Relaxed structures: amorphous Al60Si27Ca13 oxide

A learned potential made each cell by melting and quenching, and DFT then relaxed it at 0 K.

A cell of the glass, with its volume free (Al24Ca5O63Si11), relaxed in r2SCAN+rVV10:
103
Lattice="10.869 0 0 0 10.869 0 0 0 10.869" pbc="T T T"
O 3.787 1.73 0.124
O 9.158 4.082 0.075
O 4.543 6.511 0.06
Ca 1.403 8.872 0.158
Al 3.241 5.258 0.332
O 6.352 2.192 0.467
Ca 0.609 3.574 0.586
Si 7.919 4.972 0.618
O 4.604 4.111 0.81
Al 6.644 8.973 0.785
Al 10.115 6.824 1.247
O 2.505 7.079 1.353
O 8.453 6.256 1.453
O 10.381 8.533 1.499
Ca 4.331 10.834 1.49
O 7.952 9.59 1.633
O 2.439 4.467 1.791
Al 4.261 7.251 1.755
O 5.175 8.694 1.75
O 2.171 10.122 1.843
O 7.214 4.254 1.921
O 10.034 0.277 1.993
Al 6.578 2.628 2.198
O 0.158 5.692 2.219
Si 9.424 9.653 2.211
Al 1.891 5.98 2.629
O 0.108 2.968 2.701
Al 4.026 4.165 2.704
O 4.923 2.498 2.819
O 4.236 5.919 2.87
Al 10.571 1.396 3.179
O 7.53 1.629 3.199
Al 7.688 5.266 3.39
Si 2.182 10.295 3.426
O 3.395 0.487 3.675
Al 10.811 4.463 3.757
O 9.436 9.28 3.799
O 0.831 0.185 4.085
O 9.135 4.665 4.077
O 7.337 6.819 4.121
O 6.338 4.269 4.23
O 2.379 8.914 4.239
Al 4.022 1.97 4.291
O 3.299 3.571 4.304
O 1.511 5.577 4.285
Si 7.83 1.3 4.728
O 9.511 1.073 4.754
Al 10.272 10.276 4.857
O 7.085 0.058 5.349
O 0.531 3.544 5.278
Al 2.094 4.307 5.372
O 7.689 2.616 5.734
Si 6.75 3.988 5.739
Si 7.549 6.879 5.694
Al 3.256 8.753 5.73
O 4.709 9.766 5.85
O 4.288 1.721 5.999
O 8.926 7.57 6.194
O 7.455 5.351 6.347
O 3.574 7.226 6.447
O 6.394 7.834 6.439
O 10.476 9.633 6.477
Al 6.409 9.801 6.533
Ca 9.94 2.779 6.616
O 2.471 10.015 6.839
Al 3.99 0.212 6.932
O 5.605 3.775 6.899
O 2.666 4.059 7.101
Si 9.216 8.761 7.242
Al 4.058 2.897 7.433
Al 4.991 7.201 7.37
O 7.97 9.724 7.522
Al 0.911 10.34 7.5
O 0.295 1.129 7.609
O 5.479 10.673 7.971
O 0.832 6.238 8.078
O 3.31 1.414 8.193
Al 1.486 4.645 8.393
O 5.626 5.898 8.427
O 7.864 3.301 8.475
O 9.969 8.225 8.545
O 10.862 3.671 8.605
Al 6.402 4.276 8.567
O 9.119 5.773 8.773
O 5.015 8.078 8.93
Si 10.418 6.702 8.951
O 5.067 3.188 9.181
Al 9.262 4.084 9.18
O 0.676 10.269 9.247
Si 0.062 0.978 9.271
Al 4.923 9.763 9.411
Ca 7.366 0.96 9.457
O 9.458 1.271 9.713
Al 2.777 0.949 9.805
O 2.308 4.618 9.924
Si 5.818 6.736 9.896
O 3.333 10.154 10.04
O 1.217 1.666 10.204
O 6.793 5.164 10.296
O 10.861 6.767 10.52
O 6.935 7.671 10.545
O 6.035 10.294 10.637
Si 4.942 2.818 10.784

A cell of the glass, with its volume free (Al24Ca5O63Si11), relaxed in r2SCAN+rVV10:
103
Lattice="10.8723 0 0 0 10.8723 0 0 0 10.8723" pbc="T T T"
O 8.342 8.79 0.074
O 9.977 3.027 0.369
Al 0.735 7.018 0.43
O 2.072 5.576 0.478
O 0.008 8.832 0.506
O 4.886 1.258 0.749
O 2.044 10.347 0.896
O 3.637 3.42 0.982
O 5.643 5.101 0.984
Al 5.893 6.9 1.044
O 7.273 0.04 1.149
O 4.147 7.047 1.113
Al 3.725 5.174 1.164
Si 7.57 9.39 1.435
O 7.702 6.657 1.465
Si 1.007 9.425 1.711
O 6.123 8.613 1.836
Si 4.351 2.264 1.87
Si 9.755 3.253 1.929
O 1.587 7.84 1.985
O 9.849 4.816 2.207
Al 3.196 7.367 2.535
O 8.272 2.773 2.558
O 5.614 2.921 2.735
Al 8.609 5.843 2.702
O 0.039 2.521 2.795
O 8.34 9.335 2.833
O 3.37 1.523 2.868
O 3.323 5.592 2.893
O 0.547 10.03 3.128
Si 7.003 3.269 3.444
O 7.275 4.926 3.635
Al 5.66 8.747 3.573
O 4.051 8.179 3.794
O 9.454 6.817 3.852
Al 8.673 8.298 4.184
Al 2.947 2.094 4.408
Si 0.041 2.449 4.417
O 5.634 10.273 4.435
Si 3.416 5.244 4.492
O 6.892 7.712 4.465
O 2.958 3.758 4.693
Al 0.022 10.722 4.663
O 9.785 1.329 4.838
O 1.337 1.481 4.78
Al 6.611 5.99 4.948
Ca 7.802 0.294 5.03
O 6.978 2.643 4.964
O 4.907 5.715 5.033
O 9.507 9.575 5.015
O 10.675 3.833 5.179
O 2.381 6.264 5.173
Ca 0.228 6.089 5.33
O 4.282 1.588 5.435
Si 4.757 0.054 5.641
Ca 3.745 7.612 6.234
O 3.527 10.047 6.208
O 7.702 5.65 6.278
O 0.432 10.381 6.389
Al 5.915 2.396 6.464
O 9.558 7.566 6.489
O 5.927 0.508 6.684
Ca 9.009 3.457 6.657
Al 9.685 9.385 6.86
O 4.933 3.749 6.964
Al 1.981 9.93 7.041
O 8.118 10.145 7.04
O 1.714 8.176 7.082
Si 8.704 6.458 7.286
O 7.286 2.417 7.598
O 9.674 5.344 7.915
O 5.314 6.349 7.879
Si 4.672 4.813 8.134
O 5.862 8.883 8.061
Al 6.723 10.5 8.134
O 3.108 5.053 8.43
O 7.878 7.195 8.483
O 10.176 9.068 8.627
Si 6.244 7.469 8.663
Al 0.964 8.411 8.659
O 9.595 2.768 8.812
O 1.892 9.976 8.84
Al 8.066 1.974 9.097
O 5.61 0.513 9.258
O 8.087 0.202 9.426
O 5.285 4.145 9.454
O 0.606 4.164 9.509
Al 1.866 5.338 9.603
O 1.367 7.063 9.595
Ca 3.986 2.18 9.727
Al 9.768 4.684 9.683
O 1.832 1.768 9.797
Al 0.146 2.377 9.916
Al 9.486 9.996 10.036
O 8.02 5.048 10.124
Al 1.491 0.116 10.249
O 10.616 0.483 10.269
O 6.331 7.244 10.251
O 7.116 2.5 10.526
Al 6.57 4.195 10.627
Al 8.313 6.856 10.63
O 10.036 6.31 10.691
Al 6.378 0.859 10.806

A cell of the glass, with its volume free (Al24Ca5O61Si10), relaxed in r2SCAN+rVV10:
100
Lattice="10.6556 0 0 0 10.6556 0 0 0 10.6556" pbc="T T T"
O 3.647 0.814 0.136
Ca 1.49 1.546 0.418
O 5.896 4.778 0.408
O 8.079 6.419 0.414
O 6.304 9.429 0.453
O 10.403 3.237 0.593
O 7.812 3.142 0.828
Al 4.475 5.745 1.035
Al 9.226 7.528 1.19
O 0.196 0.089 1.36
O 2.661 7.078 1.356
Al 6.228 3.441 1.589
Si 4.2 0.877 1.671
Si 9.181 3.127 1.688
O 5.386 1.915 1.848
O 5.495 7.006 1.862
Al 5.71 8.785 1.936
O 8.854 9.212 1.93
O 3.687 4.565 2.025
O 0.024 7.005 2.079
O 4.351 9.936 2.265
Al 9.571 0.113 2.52
O 9.087 1.761 2.543
Si 1.535 7.286 2.536
O 2.852 1.105 2.593
Al 6.738 6.146 2.938
O 9.236 4.165 2.958
O 6.502 4.392 3.038
O 8.283 7.04 2.969
O 1.726 8.791 3.017
Al 2.786 10.094 3.275
Al 2.868 4.666 3.548
O 6.507 8.975 3.511
Al 8.305 8.798 3.64
O 1.793 6.145 3.671
Ca 10.03 5.998 4.059
O 1.88 3.336 4.163
O 9.185 10.33 4.178
Al 8.435 3.295 4.368
O 6.008 6.476 4.512
O 3.859 5.045 4.91
O 7.621 1.764 4.996
O 2.607 10.247 4.991
O 9.925 2.581 5.139
Al 6.308 8.064 5.072
Al 5.585 4.82 5.214
Ca 3.375 1.853 5.296
O 5.347 2.957 5.373
O 7.706 4.529 5.397
O 0.133 8 5.402
O 8.04 8.257 5.394
Al 0.796 3.31 5.517
Al 9.252 0.947 5.558
Al 1.174 9.469 5.758
O 0.353 4.964 6.016
O 0.175 0.194 6.144
Si 6.491 2.112 6.149
Ca 2.422 6.257 6.161
O 5.397 8.873 6.239
Al 9.345 7.89 6.475
O 5.797 0.721 6.669
O 1.831 2.746 6.821
O 5.777 5.378 6.959
O 8.914 6.18 7.04
Al 7.416 4.781 7.216
O 8.807 0.968 7.326
O 7.065 2.984 7.362
Si 10.34 5.456 7.442
O 1.651 9.069 7.427
Si 5.693 9.918 7.378
O 3.781 7.297 7.595
O 3.276 4.747 7.839
O 9.713 8.911 7.834
Al 10.16 10.652 7.792
O 0.619 6.653 7.951
Si 2.709 3.27 8.112
O 3.888 2.178 8.224
Al 4.653 5.95 8.282
Al 3.117 8.7 8.256
O 4.295 10.056 8.355
O 10.206 4.223 8.464
O 6.841 9.533 8.45
Al 0.445 8.227 8.788
O 7.691 4.714 9.015
Ca 8.155 2.387 9.172
O 0.365 0.102 9.319
Al 4.484 0.985 9.27
O 5.98 6.634 9.297
O 1.834 3.183 9.5
O 6.176 1.036 9.66
O 2.114 8.119 9.668
Si 6.973 10.273 9.926
Al 0.48 4.207 9.954
Si 7.004 5.701 10.094
O 3.696 5.99 10.087
O 8.483 0.101 10.222
O 1.009 5.756 10.446
O 10.141 8.301 10.384
Si 2.289 6.688 10.459
Al 10.041 10.044 10.623

A cell of the glass, with its volume free (Al24Ca5O63Si11), relaxed in r2SCAN+rVV10:
103
Lattice="10.7867 0 0 0 10.7867 0 0 0 10.7867" pbc="T T T"
Al 7.743 1.191 0.071
O 0.924 7.427 0.061
O 9.228 2.03 0.306
Si 2.726 2.315 0.459
O 5.005 6.178 0.496
Al 3.351 10.027 0.537
O 6.313 1.932 0.761
O 2.362 5.734 0.824
O 1.182 2.368 0.918
O 3.702 3.459 0.932
O 4.645 8.839 0.876
O 10.36 10.331 1.003
O 3.328 0.924 1.069
Al 10.56 1.374 1.223
Al 4.011 5.064 1.366
O 8.009 5.904 1.404
Si 1.091 6.562 1.474
Ca 9.519 4.057 1.675
O 7.765 0.247 1.957
O 10.436 6.165 2.028
Si 6.436 1.25 2.197
Al 9.141 9.856 2.242
O 8.254 8.412 2.281
O 2.877 9.752 2.468
O 5.226 0.372 2.802
Ca 6.119 8.897 2.787
Al 3.46 0.571 2.947
O 10.365 2.073 2.864
O 1.561 7.263 2.874
O 4.953 4.761 2.973
Al 8.486 6.76 2.951
O 4.356 7.259 3.121
O 6.856 2.351 3.282
Al 2.907 8.229 3.332
O 1.049 4.57 3.433
O 2.704 2.063 3.46
Al 1.067 2.854 3.525
O 6.807 6.769 3.685
O 9.961 10.174 3.74
Si 5.328 6.179 3.839
O 9.148 5.072 3.858
Al 5.65 3.402 3.989
Al 0.232 6.057 3.983
O 9.737 7.37 4.225
Ca 8.793 1.176 4.599
O 6.886 4.219 4.894
Al 9.601 8.945 4.925
O 2.941 8.433 5.041
O 5.395 9.509 5.093
O 3.304 0.258 5.169
O 4.647 2.67 5.236
Si 8.465 4.513 5.207
O 1.155 2.473 5.264
O 8.005 9.583 5.296
Al 2.922 2.033 5.373
O 4.975 5.793 5.374
O 9.286 3.21 5.744
O 0.968 6.374 5.704
Si 3.844 9.595 5.71
O 6.782 0.993 5.855
Si 6.67 10.14 6.001
O 10.752 8.842 6.378
Al 10.721 2.45 6.499
Al 6.334 5.152 6.518
O 8.157 5.5 6.454
O 10.202 0.794 6.659
Al 5.723 2.196 6.675
Ca 3.595 6.729 6.915
Si 0.546 7.329 6.922
O 2.829 2.425 7.162
O 3.828 9.105 7.241
O 6.289 3.645 7.381
O 6.309 9.734 7.464
Al 0.255 10.33 7.481
O 5.752 6.396 7.679
O 7.939 7.986 7.832
O 4.974 1.192 7.908
O 0.309 3.331 7.944
O 1.925 10.685 7.944
O 10.255 6.729 7.963
O 1.732 7.733 8.033
Al 2 3.495 8.344
Ca 9.218 4.598 8.332
Al 3.263 1.091 8.359
Si 6.819 7.162 8.594
O 2.399 5.151 8.687
Al 9.363 8.071 8.72
Al 2.794 9.217 8.724
Al 5.764 10.612 8.824
O 10.386 9.503 8.93
O 7.628 6.03 9.502
O 4.058 10.413 9.538
O 2.655 2.276 9.594
O 3.518 7.614 9.622
O 7.214 0.132 9.682
Al 2.096 6.515 9.723
O 6.061 8.103 9.687
O 9.78 5.093 10.436
O 1.905 9.633 10.384
O 9.249 7.803 10.471
Si 4.84 7.616 10.624
Al 0.214 9.131 10.591
Si 8.698 6.248 10.772

A cell of the glass, with its volume free (Al22Ca6O59Si10), relaxed in r2SCAN+rVV10:
97
Lattice="10.6761 0 0 0 10.6761 0 0 0 10.6761" pbc="T T T"
O 1.8 10.597 0.152
O 7.291 9.945 0.634
O 4.208 0.18 0.675
O 10.445 3.46 0.806
Al 7.172 8.262 0.916
O 3.8 4.618 0.984
O 8.365 1.856 1.063
O 1.203 5.71 1.194
Al 2.11 7.315 1.233
Si 2.846 10.272 1.329
Al 5.114 3.442 1.433
Si 10.023 8.601 1.415
O 9.847 10.193 1.455
O 3.137 8.722 1.616
Ca 1.639 2.217 1.726
Si 9.342 2.886 1.851
O 8.665 7.835 1.867
Ca 6.008 0.385 2.164
Al 2.566 5.1 2.235
O 5.983 8.033 2.195
O 4.272 2.176 2.326
O 0.621 8.127 2.414
O 3.196 6.653 2.613
O 2.2 0.241 2.68
O 8.619 4.058 2.676
O 10.314 1.965 2.809
Al 4.364 8.02 2.907
Al 9.67 0.38 3.009
O 5.926 3.827 3.029
O 2.066 3.839 3.207
O 8.027 0.464 3.497
O 4.373 9.873 3.666
Al 4.824 2.671 3.926
Al 7.435 4.105 3.932
Ca 7.801 7.823 4.108
Si 0.568 8.604 4.058
O 10.643 10.081 4.093
Al 2.74 10.394 4.244
O 2.118 8.681 4.607
O 5.66 1.299 4.703
O 4.703 7.737 4.745
O 7.159 5.607 4.845
O 10.289 7.637 4.88
Al 2.262 4.091 4.951
Al 7.394 0.907 5.058
Al 5.297 9.439 5.134
O 7.669 2.863 5.181
O 3.853 3.324 5.182
O 2.418 5.777 5.245
O 6.993 9.663 5.34
Al 3.155 7.251 5.549
O 2.518 0.788 5.58
O 1.002 3.023 5.626
Si 1.496 1.745 6.431
Si 7.322 5.948 6.445
O 8.188 7.328 6.389
Al 9.966 7.193 6.566
O 8.183 0.978 6.737
Ca 4.533 1.809 6.719
O 4.707 10.057 6.653
Al 7.873 3.013 6.954
O 0.009 5.719 6.965
O 3.178 7.944 7.146
O 0.447 0.776 7.204
O 8.211 4.789 7.155
O 6.068 6.28 7.382
O 2.445 2.45 7.632
Si 4.032 9.123 7.831
Ca 7.324 9.737 7.777
Al 9.562 1.173 7.888
O 6.358 2.918 7.857
O 9.405 2.902 7.969
Al 9.98 4.603 8.037
O 9.936 8.196 8.039
O 5.36 8.617 8.657
O 3.041 10.073 8.677
O 4.666 1.431 8.94
Al 6.08 7.032 8.946
Si 2.328 3.361 8.986
O 3.469 4.521 9.049
Ca 0.796 9.66 8.974
O 0.897 4.138 9.124
O 9.517 0.136 9.3
Si 6.067 2.165 9.289
O 7.192 1.013 9.369
Al 9.364 7.337 9.463
O 9.654 5.61 9.609
O 7.604 7.606 9.85
Al 3.351 0.726 9.858
O 2.493 2.31 10.199
Si 3.863 5.572 10.238
O 5.38 6.054 10.157
O 2.869 6.834 10.369
Al 8.358 0.494 10.627
Al 0.222 4.875 10.643
O 10.51 8.075 10.64
O 5.924 3.019 10.655

A cell of the glass, with its volume free (Al24Ca5O63Si11), relaxed in r2SCAN+rVV10:
103
Lattice="10.9721 0 0 0 10.9721 0 0 0 10.9721" pbc="T T T"
Al 6.029 2.718 0.055
O 7.129 3.974 0.478
Si 1.352 9.591 0.634
O 3.518 5.653 0.72
O 1.444 7.974 0.717
Al 3.099 3.981 0.802
Si 4.454 6.959 0.856
O 4.483 2.741 0.991
O 8.018 10.222 0.976
O 5.976 6.408 1.086
O 10.89 10.163 1.085
Si 6.676 0.173 1.199
O 2.661 10.192 1.346
O 5.336 10.233 1.327
Si 9.498 6.96 1.441
Si 6.945 5.175 1.492
O 10.887 6.143 1.654
O 8.31 5.96 1.919
Al 9.437 10.01 2.026
O 4.027 7.865 2.172
Al 1.227 7.126 2.253
O 6.866 1.22 2.427
Al 4.005 9.868 2.435
O 2.676 3.455 2.488
O 9.365 8.253 2.5
Al 3.987 2.237 2.649
O 6.464 4.612 2.927
O 3.721 0.614 3.218
O 2.354 6.163 3.281
O 0.733 8.268 3.535
O 9.151 10.897 3.504
Al 1.859 4.468 3.669
O 0.235 3.992 3.804
Al 7.442 0.384 3.932
Al 3.601 7.346 3.946
O 4.843 2.826 4.044
O 6.199 10.129 4.025
Al 6.577 3.349 4.114
Ca 7.3 6.62 4.119
O 3.5 9.231 4.067
Al 9.99 8.065 4.301
O 9.766 6.397 4.508
O 5.204 7.391 4.654
Al 10.036 4.749 4.776
Al 3.18 0.168 4.853
O 7.313 1.923 4.903
O 8.273 4.314 4.904
O 8.316 8.509 4.867
Al 1.468 8.905 5.018
Al 5.199 9.143 5.048
O 1.527 10.638 4.956
O 2.601 4.296 5.318
Ca 10.476 0.399 5.402
Al 4.16 3.439 5.542
O 5.926 4.319 5.575
O 2.502 7.563 5.654
O 3.003 1.71 5.845
O 10.786 8.831 5.819
O 8.183 10.901 6.015
O 4.275 10.42 6.077
Si 7.889 9.325 6.158
Si 7.359 4.611 6.266
O 10.721 4.34 6.414
O 6.314 9.184 6.523
Al 7.854 1.634 6.6
O 7.555 6.124 6.682
Al 1.515 4.381 6.772
O 9.589 1.807 6.992
O 4.373 3.339 7.233
Si 2.557 7.249 7.319
Si 2.54 1.532 7.401
O 7.879 3.523 7.359
Al 5.423 10.537 7.378
O 6.224 1.248 7.48
O 8.624 8.734 7.469
Al 9.731 3.439 7.615
Al 10.613 8.429 7.602
O 1.53 0.288 7.663
O 2.037 5.738 7.672
O 1.704 2.892 7.841
O 4.058 7.514 7.823
O 1.383 8.18 7.939
Al 8.205 7.038 8.003
Si 5.099 2.318 8.19
O 9.935 6.887 8.266
O 3.846 1.186 8.417
O 10.43 9.904 8.681
O 5.43 9.774 8.907
Al 5.267 7.987 8.999
Si 0.684 10.884 9.045
O 10.459 3.967 9.095
O 6.938 7.449 9.105
O 5.564 3.116 9.436
Al 0.813 2.945 9.556
O 0.324 1.306 9.735
Ca 0.303 6.199 9.936
Ca 8.404 9.201 9.922
O 1.705 10.088 10.053
Ca 4.039 10.511 10.431
O 1.863 3.721 10.631
O 4.442 7.945 10.556
O 6.43 1.03 10.818
O 9.42 7.482 10.913
